Relaxed structures: amorphous SiO2/HfO2 with an oxide layer of 50% Ba and 50% U

Each slab has the added oxide between SiO2 below and HfO2 above. Learned potentials melted, quenched and relaxed it. DFT then relaxed only its middle, for up to 12 steps.

A slab (Ba4Hf24O112Si24U4), relaxed in r2SCAN:
168
Lattice="10.5 0 0 0 10.5 0 0 0 30" pbc="T T F"
O 9.397 2.346 5.227
O 8.346 4.826 5.234
O 0.727 4.237 5.261
Si 9.644 3.925 5.629
O 1.41 1.772 5.697
O 10.32 10.194 5.718
O 6.551 6.678 5.841
O 3.377 3.662 5.904
Si 10.37 1.303 6.013
Si 1.814 3.294 6.107
O 2.364 9.515 6.222
Si 7.235 5.285 6.351
O 4.699 8.564 6.446
O 6.019 4.172 6.496
Si 0.819 9.331 6.673
O 4.219 6.012 6.766
Si 5.361 7.169 6.833
Si 4.443 4.417 6.888
O 0.429 7.787 7.001
O 9.6 4.135 7.216
Si 3.451 9.07 7.35
O 9.992 1.498 7.595
O 1.483 3.366 7.705
O 7.773 5.666 7.86
O 2.749 7.837 8.188
O 0.869 9.965 8.173
Si 0.24 4.218 8.334
Si 1.226 7.245 8.35
O 4.112 3.984 8.413
O 0.948 5.666 8.446
O 5.928 7.349 8.361
O 4.053 10.207 8.353
Si 10.428 0.563 8.848
Si 6.919 6.226 9.11
O 9.16 10.082 9.19
O 6.617 9.778 9.316
Si 5.097 10.218 9.53
O 9.988 4.171 9.826
O 5.83 5.279 9.839
O 0.727 7.801 9.84
Si 4.377 4.593 9.879
O 5.126 1.263 9.963
O 0.523 1.355 10.054
Si 7.896 10.457 10.052
O 7.736 1.557 10.183
O 8.151 6.29 10.212
O 3.261 5.6 10.458
O 4.391 9.321 10.672
Si 8.92 4.964 10.864
O 4.367 3.432 11.033
O 7.699 3.923 11.197
Si 4.829 1.939 11.364
Si 0.955 8.124 11.403
Si 7.736 2.35 11.602
O 8.026 9.935 11.573
O 1.95 9.443 11.689
Si 3.494 9.877 11.897
O 3.631 1.026 12.053
Ba 0.919 2.644 12.061
Si 3.092 5.983 12.061
O 1.79 6.939 12.12
O 9.989 8.312 12.19
O 6.186 2.063 12.29
O 9.649 5.228 12.282
O 4.567 6.785 12.363
O 7.016 7.873 12.387
O 8.886 1.93 12.591
Si 8.422 8.762 12.568
Si 5.509 7.94 13.003
O 3.053 4.761 13.059
O 4.529 9.291 13.068
Ba 5.65 4.645 13.833
O 8.491 9.169 14.132
O 0.474 0.257 14.162
O 7.939 3.8 14.422
O 2.31 8.817 14.358
O 0.238 3.679 14.519
U 9.45 5.08 14.64
O 5.688 7.729 14.594
Ba 8.109 1.34 14.973
O 7.926 6.354 14.98
O 0.173 7.289 15.086
U 0.252 9.16 15.115
O 3.962 0.518 15.158
U 3.86 9.186 15.549
O 3.59 7.091 16.009
Hf 7.261 7.995 16.067
Ba 1.651 1.976 16.16
O 9.956 0.236 16.45
O 5.295 4.993 16.472
O 5.92 9.541 16.468
O 2.6 4.641 16.734
O 9.402 4.629 16.655
Si 3.824 5.697 16.737
O 2.174 9.774 16.664
O 9.011 8.526 16.802
O 6.803 7.696 18.028
O 7.219 2.801 18.064
Hf 9.596 9.843 18.321
O 4.137 0.491 18.436
O 0.724 3.256 18.374
O 4.004 5.855 18.405
O 4.048 8.491 18.39
O 0.693 8.559 18.448
O 7.632 0.117 18.461
O 0.793 0.609 18.522
O 4.155 3.238 18.453
U 5.92 4.256 18.548
Hf 9.591 4.529 18.607
O 7.639 5.352 18.611
O 0.69 5.8 18.592
Hf 5.783 9.599 18.63
Hf 2.312 4.478 18.829
Hf 2.38 9.687 18.774
O 9.113 8.236 19.754
Hf 7.641 1.622 19.882
O 9.239 2.952 19.9
Hf 7.517 7.026 19.905
Hf 4.111 1.775 19.988
Hf 0.588 1.898 19.992
Hf 0.49 7.225 19.975
Hf 4.075 7.178 20.017
O 2.391 2.963 20.219
O 5.964 2.979 20.207
O 9.411 0.461 20.341
O 5.774 5.671 20.326
O 2.343 8.238 20.278
O 5.878 8.273 20.259
O 2.441 0.455 20.447
O 5.862 0.451 20.362
O 9.378 5.775 20.41
O 2.471 5.706 20.456
O 0.619 1.597 22.069
O 4.125 1.593 22.067
O 7.625 1.595 22.067
O 0.618 6.848 22.081
O 4.124 6.845 22.079
O 7.626 6.847 22.08
O 0.627 4.322 22.274
O 4.127 4.32 22.27
O 7.629 4.32 22.272
O 0.626 9.569 22.267
O 4.126 9.566 22.264
O 7.627 9.567 22.267
Hf 2.376 0.182 22.55
Hf 5.878 0.181 22.55
Hf 9.376 0.185 22.553
Hf 2.377 5.434 22.564
Hf 5.879 5.433 22.564
Hf 9.376 5.438 22.567
Hf 0.627 2.846 23.656
Hf 4.127 2.844 23.653
Hf 7.628 2.844 23.655
Hf 0.626 8.101 23.663
Hf 4.127 8.1 23.659
Hf 7.627 8.099 23.662
O 2.376 1.552 24.021
O 5.877 1.551 24.022
O 9.375 1.552 24.027
O 2.374 6.805 24.034
O 5.876 6.804 24.036
O 9.374 6.805 24.042
O 2.38 3.992 24.087
O 5.877 3.991 24.086
O 9.378 3.993 24.088
O 2.378 9.247 24.081
O 5.875 9.247 24.082
O 9.377 9.248 24.084

A slab (Ba4Hf24O112Si24U4), relaxed in r2SCAN:
168
Lattice="10.5 0 0 0 10.5 0 0 0 30" pbc="T T F"
O 6.332 1.3 5.141
O 9.19 0.723 5.161
O 3.861 0.31 5.304
O 1.359 10.039 5.387
O 3.289 8.157 5.567
O 3.444 5.372 5.72
Si 7.74 1.018 5.915
Si 2.856 9.693 5.95
Si 10.483 0.13 6.032
Si 4.929 1.329 5.994
O 4.402 2.863 6.074
Si 3.821 6.833 6.346
O 5.456 6.79 6.364
O 7.414 4.981 6.633
O 1.947 3.514 6.719
Si 3.469 4.04 6.67
O 8.003 7.577 6.73
O 7.447 10.14 6.697
O 0.426 1.409 6.902
O 7.867 2.301 6.901
O 9.841 3.925 6.868
O 9.927 9.384 6.906
Si 6.879 6.454 7.058
Si 0.567 2.962 7.294
Si 8.284 3.799 7.329
Si 8.409 9.022 7.335
O 5.157 0.792 7.528
O 3.045 9.826 7.58
O 3.082 6.84 7.825
O 3.98 4.497 8.175
O 5.314 8.679 8.348
Si 4.472 10.071 8.353
O 6.716 6.516 8.678
O 0.556 2.949 8.912
O 8.104 3.951 8.921
O 8.279 9.181 8.927
Si 3.368 5.733 8.991
Si 5.645 7.486 9.428
O 2.117 5.022 9.792
O 4.237 0.098 9.862
O 3.073 2.538 9.893
Si 1.678 3.389 10.035
O 4.395 6.554 9.959
O 8.761 2.074 10.505
Si 8.288 3.647 10.477
Si 7.922 8.778 10.485
O 6.322 8.253 10.668
Si 3.661 1.31 10.789
O 1.09 9.138 10.962
O 6.732 3.621 11.077
Ba 0.489 6.78 11.224
O 8.718 7.626 11.166
O 9.126 4.69 11.306
O 7.854 10.174 11.315
O 1.116 3.181 11.512
O 2.466 0.784 11.698
Si 8.689 1.007 11.703
O 4.961 1.733 11.729
Si 1.138 10.322 11.978
O 10.199 0.644 12.111
Si 6.219 2.658 12.261
O 7.533 1.711 12.754
Ba 7.646 5.971 13.022
Si 1.097 3.379 13.155
O 1.056 5.022 13.186
Ba 5.342 9.807 13.396
O 5.871 3.573 13.531
O 1.457 9.962 13.534
O 10.227 2.839 13.861
O 1.492 7.329 13.866
O 2.374 2.893 13.98
O 9.149 7.772 14.167
O 5.565 7.121 14.267
Si 1.706 5.817 14.443
O 3.276 5.55 14.645
Si 1.774 8.764 14.58
O 4.437 1.446 14.805
O 3.381 8.834 14.859
O 7.197 9.387 14.965
O 9.101 0.687 15.083
U 8.56 2.553 15.253
U 4.469 3.232 15.293
O 8.914 4.657 15.715
U 8.899 8.82 15.702
O 0.926 5.449 15.776
U 4.512 7.041 15.837
O 0.717 9.049 15.762
Ba 1.332 1.147 15.971
O 6.788 2.506 16.043
O 5.168 4.786 16.104
Si 10.069 5.398 16.67
O 3.122 2.854 16.846
O 9.719 2.407 16.875
O 6.134 7.738 16.905
O 9.634 6.947 16.955
O 3.062 7.359 16.986
O 8.889 9.403 17.566
O 10.495 4.617 18.042
O 1.202 9.38 18.656
O 4.72 1.458 18.787
O 8.04 1.564 18.845
O 1.139 1.812 18.766
O 4.726 3.964 18.814
O 7.942 4.1 18.761
O 4.548 6.663 18.846
O 4.493 9.207 18.76
Hf 3.083 2.705 18.908
Hf 9.688 2.872 18.926
O 1.127 6.852 18.864
Hf 6.151 7.909 18.949
Hf 9.953 8.005 18.861
O 8.043 7.088 19.002
Hf 2.806 8.073 19.131
Hf 6.375 2.859 19.241
O 2.598 4.285 20.089
O 6.554 9.55 20.121
Hf 1.107 0.245 20.199
O 9.741 9.549 20.233
Hf 4.613 0.1 20.264
Hf 4.541 5.354 20.323
Hf 0.966 5.469 20.303
Hf 8.061 5.487 20.296
Hf 8.145 0.262 20.353
O 9.846 4.257 20.494
O 2.806 9.542 20.588
O 2.911 1.537 20.673
O 9.872 1.564 20.712
O 6.349 4.263 20.694
O 6.237 6.77 20.748
O 9.849 6.827 20.726
O 6.329 1.526 20.811
O 2.842 6.771 20.783
O 1.086 0.399 22.41
O 4.582 0.4 22.412
O 8.085 0.399 22.411
O 4.583 5.649 22.416
O 1.087 5.65 22.415
O 8.082 5.651 22.415
O 1.083 2.921 22.603
O 4.584 2.922 22.608
O 8.085 2.922 22.606
O 1.084 8.171 22.606
O 4.587 8.174 22.605
O 8.083 8.171 22.609
Hf 2.833 1.803 22.896
Hf 6.334 1.804 22.896
Hf 9.834 1.803 22.895
Hf 2.835 7.054 22.899
Hf 6.333 7.052 22.901
Hf 9.834 7.053 22.9
Hf 1.085 4.387 23.994
Hf 4.583 4.388 23.997
Hf 8.084 4.387 23.995
Hf 1.085 9.638 23.992
Hf 4.585 9.638 23.993
Hf 8.085 9.637 23.994
O 2.833 0.427 24.368
O 6.335 0.422 24.363
O 9.834 0.423 24.364
O 2.831 3.236 24.422
O 6.335 3.232 24.425
O 9.835 3.234 24.423
O 2.834 5.678 24.371
O 6.331 5.673 24.371
O 9.834 5.674 24.369
O 2.835 8.488 24.421
O 6.333 8.482 24.43
O 9.835 8.484 24.426

A slab (Ba4Hf24O112Si24U4), relaxed in r2SCAN:
168
Lattice="10.5 0 0 0 10.5 0 0 0 30" pbc="T T F"
O 3.067 4.83 5.142
O 4.667 7.1 5.21
O 5.625 4.54 5.261
O 2.52 8.545 5.337
O 5.421 1.825 5.522
O 1.335 2.779 5.551
O 0.708 10.421 5.594
Si 4.436 5.567 5.656
O 0.04 7.7 5.671
O 4.965 9.688 5.654
O 9.241 5.176 5.782
Si 4.02 8.399 5.946
O 3.071 0.876 6.043
O 7.597 3.036 6.021
Si 5.995 3.208 6.126
Si 1.106 8.886 6.054
Si 1.522 1.25 6.157
Si 2.011 4.146 6.184
Si 4.64 0.647 6.288
Si 10.241 6.297 6.449
O 1.077 5.396 6.638
Si 8.636 4.002 6.751
O 4.352 5.691 7.276
O 9.753 3.099 7.492
O 2.792 3.655 7.537
O 3.855 8.33 7.576
O 1.115 1.322 7.702
O 5.402 3.393 7.651
O 1.316 8.785 7.681
O 5.012 0.699 7.872
O 7.817 4.798 7.908
O 9.558 6.74 7.869
Si 4.153 4.334 8.135
Si 10.461 2.067 8.51
Si 2.661 8.774 8.598
Si 8.626 5.834 8.837
O 2.962 10.27 9.116
Si 4.437 0.367 9.345
O 9.535 1.037 9.341
O 0.741 3.091 9.544
O 4.225 4.69 9.725
O 7.741 6.873 9.696
O 9.28 4.761 9.905
O 2.198 7.983 9.907
O 5.283 9.661 10.068
O 4.341 1.626 10.353
Si 10.31 3.735 10.695
O 0.602 10.128 10.929
Si 9.777 0.72 10.951
Si 1.16 8.602 11.033
O 10.472 7.487 11.087
Si 4.721 4.965 11.259
Si 7.316 6.91 11.253
O 6.128 5.803 11.434
O 9.888 2.356 11.501
Si 5.643 9.463 11.637
O 6.919 8.416 11.701
O 0.337 4.815 11.786
O 8.726 0.088 11.914
O 5.107 3.505 11.946
Si 4.585 1.831 11.978
O 3.656 6.003 12.001
Si 10.181 6.278 12.119
O 8.529 6.287 12.191
O 5.639 0.482 12.263
O 2.05 8.349 12.355
O 4.586 8.525 12.508
Si 3.354 7.454 12.763
O 3.472 1.823 13.075
O 0.326 6.541 13.565
Ba 7.378 4.304 13.834
Ba 9.142 0.32 14.359
O 3.141 7.242 14.35
O 7.012 2.014 14.829
O 9.893 3.034 14.96
O 7.384 6.835 15.104
Ba 5.289 8.655 15.303
O 5.359 4.969 15.447
U 1.131 6.822 15.449
Ba 3.342 2.806 15.462
O 9.826 8.269 15.452
O 1.57 4.944 15.785
O 9.747 5.875 16.037
Si 8.703 7.192 15.967
O 4.821 0.518 16.117
O 7.359 10.129 16.083
O 7.772 4.412 16.568
U 6.545 1.319 16.659
U 10.025 3.624 16.726
U 6.243 5.487 17.085
O 1.211 2.535 17.239
O 1.603 7.526 17.151
O 8.599 2.082 17.316
O 5.301 2.878 17.295
O 5.027 7.005 17.315
O 8.113 7.321 17.452
O 9.928 3.935 18.67
O 6.671 1.056 19.018
O 3.266 1.162 19.123
O 3.269 3.67 19.09
O 6.566 6.161 19.116
O 3.263 8.902 19.096
O 10.234 8.979 19.075
O 6.757 3.602 19.213
O 10.273 6.484 19.2
O 6.681 8.756 19.22
O 10.261 1.361 19.345
Hf 1.624 2.362 19.322
O 3.18 6.405 19.252
Hf 4.936 2.522 19.45
Hf 1.502 7.732 19.407
Hf 8.574 7.79 19.411
Hf 8.431 2.383 19.465
Hf 4.904 7.695 19.497
O 1.335 3.916 20.643
Hf 3.174 5.039 20.664
Hf 6.745 4.973 20.748
Hf 10.213 5.149 20.676
Hf 6.69 10.234 20.672
Hf 3.237 10.294 20.655
Hf 10.261 10.322 20.663
O 4.953 3.927 20.938
O 8.591 3.901 20.874
O 1.484 9.167 20.881
O 8.505 9.222 20.903
O 4.939 9.157 20.977
O 1.569 1.196 21.105
O 5.008 1.204 21.084
O 8.35 1.199 21.102
O 1.457 6.45 21.14
O 4.997 6.445 21.133
O 8.414 6.466 21.062
O 3.218 0.058 22.793
O 6.719 0.058 22.79
O 10.219 0.059 22.792
O 3.218 5.307 22.795
O 6.718 5.308 22.793
O 10.22 5.309 22.794
O 3.22 2.585 22.987
O 6.719 2.585 22.986
O 10.221 2.586 22.986
O 3.219 7.834 22.99
O 6.72 7.835 22.986
O 10.22 7.836 22.987
Hf 1.469 1.472 23.277
Hf 4.969 1.472 23.276
Hf 8.47 1.473 23.275
Hf 1.469 6.721 23.279
Hf 4.969 6.721 23.278
Hf 8.47 6.722 23.277
Hf 3.22 4.057 24.378
Hf 6.72 4.057 24.377
Hf 10.22 4.057 24.376
Hf 3.221 9.308 24.377
Hf 6.72 9.308 24.374
Hf 10.22 9.309 24.377
O 4.97 0.103 24.75
O 8.468 0.102 24.747
O 8.469 5.351 24.75
O 1.467 0.103 24.75
O 1.47 2.91 24.801
O 4.97 2.912 24.801
O 8.469 2.91 24.8
O 1.467 5.352 24.753
O 4.969 5.353 24.753
O 1.469 8.161 24.802
O 4.971 8.163 24.8
O 8.47 8.161 24.802

A slab (Ba4Hf24O112Si24U4), relaxed in r2SCAN:
168
Lattice="10.5 0 0 0 10.5 0 0 0 30" pbc="T T F"
O 4.816 9.271 5.209
O 5.303 1.534 5.335
O 2.946 6.941 5.432
O 7.318 10.379 5.42
O 1.127 8.597 5.523
O 5.71 4.229 5.636
Si 5.718 0.02 5.782
O 1.994 0.681 5.852
O 5.503 6.865 5.917
Si 4.252 7.87 5.925
O 0.053 6.23 5.999
O 7.854 5.862 6.135
Si 1.434 7.113 6.118
O 9.991 10.393 6.126
Si 5.011 2.874 6.217
O 3.381 3.003 6.183
O 0.699 2.908 6.292
Si 8.499 0.38 6.432
O 8.59 2.023 6.41
Si 6.28 5.552 6.423
Si 1.025 9.971 6.351
Si 2.096 2.129 6.608
Si 9.253 5.872 6.967
Si 9.8 2.844 7.139
O 5.594 0.103 7.405
O 3.852 8.416 7.391
O 9.397 4.352 7.505
O 1.685 7.072 7.737
O 5.571 2.79 7.761
O 1.512 9.627 7.881
O 8.112 10.235 7.875
O 6.005 5.307 8.024
O 2.183 1.842 8.213
O 9.069 6.907 8.23
Si 2.499 8.381 8.273
O 10.091 1.973 8.476
Si 6.66 10.375 8.587
Si 5.738 3.947 8.9
O 5.708 9.186 9.349
Si 1.001 1.996 9.364
O 4.276 4.156 9.57
O 4.57 6.763 9.649
Si 8.78 7.155 9.799
O 2.994 8.699 9.786
O 7.311 0.509 10.004
O 1.168 3.508 10.064
O 6.787 3.717 10.102
Si 4.58 8.326 10.074
O 8.122 8.576 10.189
O 7.724 6.051 10.368
O 10.29 7.021 10.431
O 1.009 0.906 10.482
Si 4.166 5.468 10.498
Si 7.898 9.912 11.141
Si 6.944 4.924 11.209
O 2.707 5.458 11.15
Si 1.608 4.239 11.42
O 5.359 5.302 11.64
O 4.667 8.325 11.694
Si 10.463 6.66 11.999
O 0.374 5.088 12.119
O 6.568 10.04 12.168
O 9.124 9.816 12.263
Ba 1.579 10.068 12.376
O 8.882 6.865 12.511
O 2.233 3.305 12.567
O 7.631 4.503 12.576
Si 5.627 8.92 12.854
O 0.63 7.746 12.957
O 5.087 2.647 13.318
O 6.619 7.913 13.604
U 4.045 4.075 13.765
O 4.599 9.706 13.848
U 8.834 8.202 13.959
O 3.114 5.557 14.118
Si 7.569 4.605 14.228
O 8.104 3.189 14.729
Ba 0.302 3.479 14.732
O 6.026 5.013 14.677
O 8.588 5.778 14.748
Ba 6.711 1.122 14.82
O 8.467 9.654 15.073
O 3.144 2.954 15.297
Si 3.964 9.644 15.377
O 2.41 10.043 15.366
O 10.007 7.686 15.587
O 4.391 8.199 15.992
O 4.591 0.409 16.183
O 7.154 7.462 16.225
O 0.805 1.508 16.27
U 5.631 6.488 16.549
Hf 2.658 1.468 16.597
O 0.188 4.953 16.824
O 4.223 5.33 16.76
Hf 9.16 6.242 16.781
O 7.486 4.987 17.022
Ba 0.512 9.38 17.415
O 2.454 2.906 18.223
O 8.883 7.78 18.247
O 2.689 0.317 18.406
O 9.124 2.847 18.468
O 5.732 2.86 18.525
O 5.753 7.997 18.479
O 2.602 8.078 18.476
O 8.997 0.092 18.561
O 5.852 0.033 18.709
Hf 0.633 4.247 18.74
O 5.744 5.417 18.713
O 2.311 5.368 18.788
O 9.294 5.364 18.796
U 7.523 4.008 18.854
Hf 3.996 4.167 18.955
Hf 4.085 9.284 18.952
Hf 7.51 9.318 18.988
O 0.581 2.657 20.021
Hf 2.247 1.445 20.077
Hf 5.715 1.444 20.141
Hf 9.374 1.352 20.067
Hf 2.233 6.92 20.118
O 0.492 7.917 20.128
Hf 5.77 6.791 20.235
Hf 9.362 6.872 20.194
O 3.966 2.659 20.328
O 7.506 2.636 20.366
O 7.535 7.944 20.471
O 4.095 7.965 20.507
O 4.023 0.12 20.592
O 7.533 0.131 20.629
O 0.567 0.245 20.573
O 0.516 5.389 20.572
O 4.098 5.381 20.613
O 7.46 5.36 20.597
O 2.286 1.296 22.259
O 5.781 1.292 22.261
O 9.286 1.291 22.265
O 2.288 6.545 22.267
O 5.783 6.542 22.27
O 9.283 6.541 22.27
O 2.28 4.019 22.462
O 5.782 4.018 22.461
O 9.286 4.014 22.461
O 2.282 9.27 22.465
O 5.784 9.264 22.46
O 9.283 9.266 22.456
Hf 0.532 10.382 22.746
Hf 4.035 10.379 22.747
Hf 7.533 10.38 22.747
Hf 0.533 5.13 22.754
Hf 4.032 5.132 22.755
Hf 7.535 5.131 22.752
Hf 2.283 2.542 23.847
Hf 5.781 2.544 23.845
Hf 9.284 2.545 23.848
Hf 9.284 7.798 23.849
Hf 2.283 7.795 23.851
Hf 5.784 7.793 23.852
O 0.541 1.249 24.22
O 4.035 1.249 24.219
O 7.526 1.252 24.217
O 0.539 6.502 24.223
O 4.034 6.499 24.229
O 7.535 6.501 24.225
O 0.531 3.689 24.28
O 4.029 3.689 24.275
O 7.535 3.691 24.272
O 0.529 8.943 24.274
O 4.035 8.939 24.273
O 7.534 8.943 24.273

A slab (Ba4Hf24O112Si24U4), relaxed in r2SCAN:
168
Lattice="10.5 0 0 0 10.5 0 0 0 30" pbc="T T F"
O 3.835 1.949 5.219
O 5.42 7.312 5.218
O 4.566 9.791 5.301
O 7.179 9.641 5.379
O 4.214 4.76 5.466
O 2.009 0.063 5.653
O 0.617 8.298 5.71
O 9.753 10.49 5.711
O 0.619 5.64 5.845
O 2.869 7.014 5.757
Si 5.799 8.831 5.784
Si 3.579 0.453 5.862
Si 4.319 6.324 5.961
O 7.817 1.751 6.068
Si 3.627 3.347 6.065
Si 8.202 0.136 6.191
O 2.006 3.444 6.243
Si 0.658 9.84 6.207
Si 1.352 7.005 6.305
O 9.778 3.491 6.353
Si 0.667 4.243 6.675
Si 8.435 2.931 7.053
O 3.978 0.544 7.44
O 5.976 8.555 7.377
O 4.425 3.103 7.461
O 7.401 4.099 7.576
O 4.625 6.351 7.564
O 0.725 9.852 7.816
O 8.092 10.269 7.786
O 1.272 7.04 7.939
O 9.247 6.113 7.964
Si 4.677 1.736 8.299
O 0.771 4.534 8.274
O 8.822 2.155 8.42
Si 5.634 7.336 8.39
Si 7.978 5.276 8.542
O 6.238 1.427 8.623
Si 0.227 6.023 8.657
Si 7.788 0.97 8.834
O 6.863 6.361 8.84
Si 1.004 9.76 9.41
O 3.839 1.964 9.685
O 4.945 7.976 9.689
O 8.542 4.522 9.849
O 2.466 9.153 9.944
O 0.858 0.762 9.996
O 10.292 8.892 10.033
O 0.078 6.355 10.217
O 7.976 0.562 10.351
Si 3.667 8.282 10.657
O 2.843 4.248 10.855
Si 9.842 7.642 10.929
Si 3.409 2.725 11.024
O 3.049 6.826 11.05
Si 8.935 3.88 11.247
O 8.232 7.577 11.158
O 10.076 2.717 11.264
Si 0.671 1.48 11.438
O 2.215 1.959 11.812
O 6.137 5.828 11.768
O 7.516 3.365 11.912
Si 2.865 5.49 11.908
O 4.711 2.695 12.024
O 4.365 8.884 11.987
O 9.392 5.08 12.241
O 10.48 7.77 12.397
U 6.555 7.581 12.501
O 0.297 0.539 12.668
Ba 8.212 0.882 12.695
O 4.072 5.051 12.936
O 1.62 5.721 12.918
U 5.863 4.056 13.098
O 7.356 8.984 13.393
Si 0.758 6.95 13.549
Ba 2.689 10.172 13.668
Si 9.102 4.991 13.834
O 7.517 5.466 14.058
O 6.516 2.501 14.192
O 5.621 7.153 14.207
O 9.384 3.552 14.41
O 1.452 8.091 14.403
O 10.07 6.193 14.484
O 5.212 4.533 15.283
O 4.545 1.789 15.932
U 6.072 6.05 16.129
Ba 9.972 8.657 16.106
Hf 6.483 2.223 16.262
O 7.585 0.652 16.632
Ba 10.357 3.73 16.605
O 2.273 0.662 16.698
O 7.517 7.252 16.723
Si 3.205 1.989 16.781
O 2.438 3.406 16.778
O 7.393 3.941 16.783
O 4.574 7.003 16.858
O 1.626 7.18 16.874
O 3.623 1.978 18.426
O 6.248 2.127 18.434
O 8.869 9.037 18.435
O 8.818 2.188 18.547
U 2.532 7.252 18.453
O 3.593 9.142 18.482
O 1.025 9.15 18.488
O 1.073 5.342 18.583
O 3.612 5.377 18.575
O 6.293 5.628 18.555
O 8.857 5.592 18.556
Hf 7.661 0.303 18.697
O 1.062 2.069 18.717
O 6.379 9.098 18.664
Hf 2.282 0.25 18.841
Hf 7.66 3.894 18.89
Hf 7.632 7.363 18.909
Hf 2.371 3.765 18.956
Hf 5.005 2.009 20.091
Hf 10.16 2.076 20.142
Hf 4.977 5.506 20.108
Hf 10.246 5.591 20.115
O 3.82 7.301 20.133
Hf 4.974 9.115 20.067
Hf 10.235 9.062 20.081
O 9.08 0.299 20.217
O 3.811 0.339 20.305
O 3.855 3.702 20.368
O 9.101 3.862 20.385
O 1.123 7.307 20.431
O 9.072 7.354 20.358
O 6.376 0.397 20.483
O 6.368 3.823 20.509
O 6.322 7.284 20.545
O 1.1 0.252 20.558
O 1.121 3.817 20.61
O 5.218 2.071 22.217
O 10.472 2.055 22.218
O 5.221 5.561 22.218
O 10.476 5.558 22.22
O 5.219 9.058 22.21
O 10.469 9.064 22.213
O 2.496 2.065 22.417
O 7.746 2.064 22.412
O 2.499 5.562 22.413
O 7.751 5.559 22.407
O 2.496 9.063 22.405
O 7.743 9.06 22.416
Hf 1.381 0.312 22.699
Hf 6.634 0.313 22.699
Hf 1.383 3.813 22.704
Hf 6.63 3.813 22.702
Hf 1.384 7.313 22.697
Hf 6.633 7.308 22.698
Hf 3.967 2.064 23.803
Hf 9.217 2.06 23.801
Hf 3.969 5.563 23.803
Hf 9.216 5.559 23.8
Hf 3.967 9.062 23.793
Hf 9.22 9.06 23.798
O 0.01 0.308 24.172
O 2.82 0.311 24.224
O 5.26 0.314 24.166
O 8.07 0.313 24.226
O 0.01 3.808 24.174
O 2.82 3.816 24.234
O 5.261 3.816 24.177
O 8.069 3.813 24.229
O 0.011 7.315 24.167
O 2.82 7.316 24.224
O 5.261 7.313 24.17
O 8.07 7.306 24.226
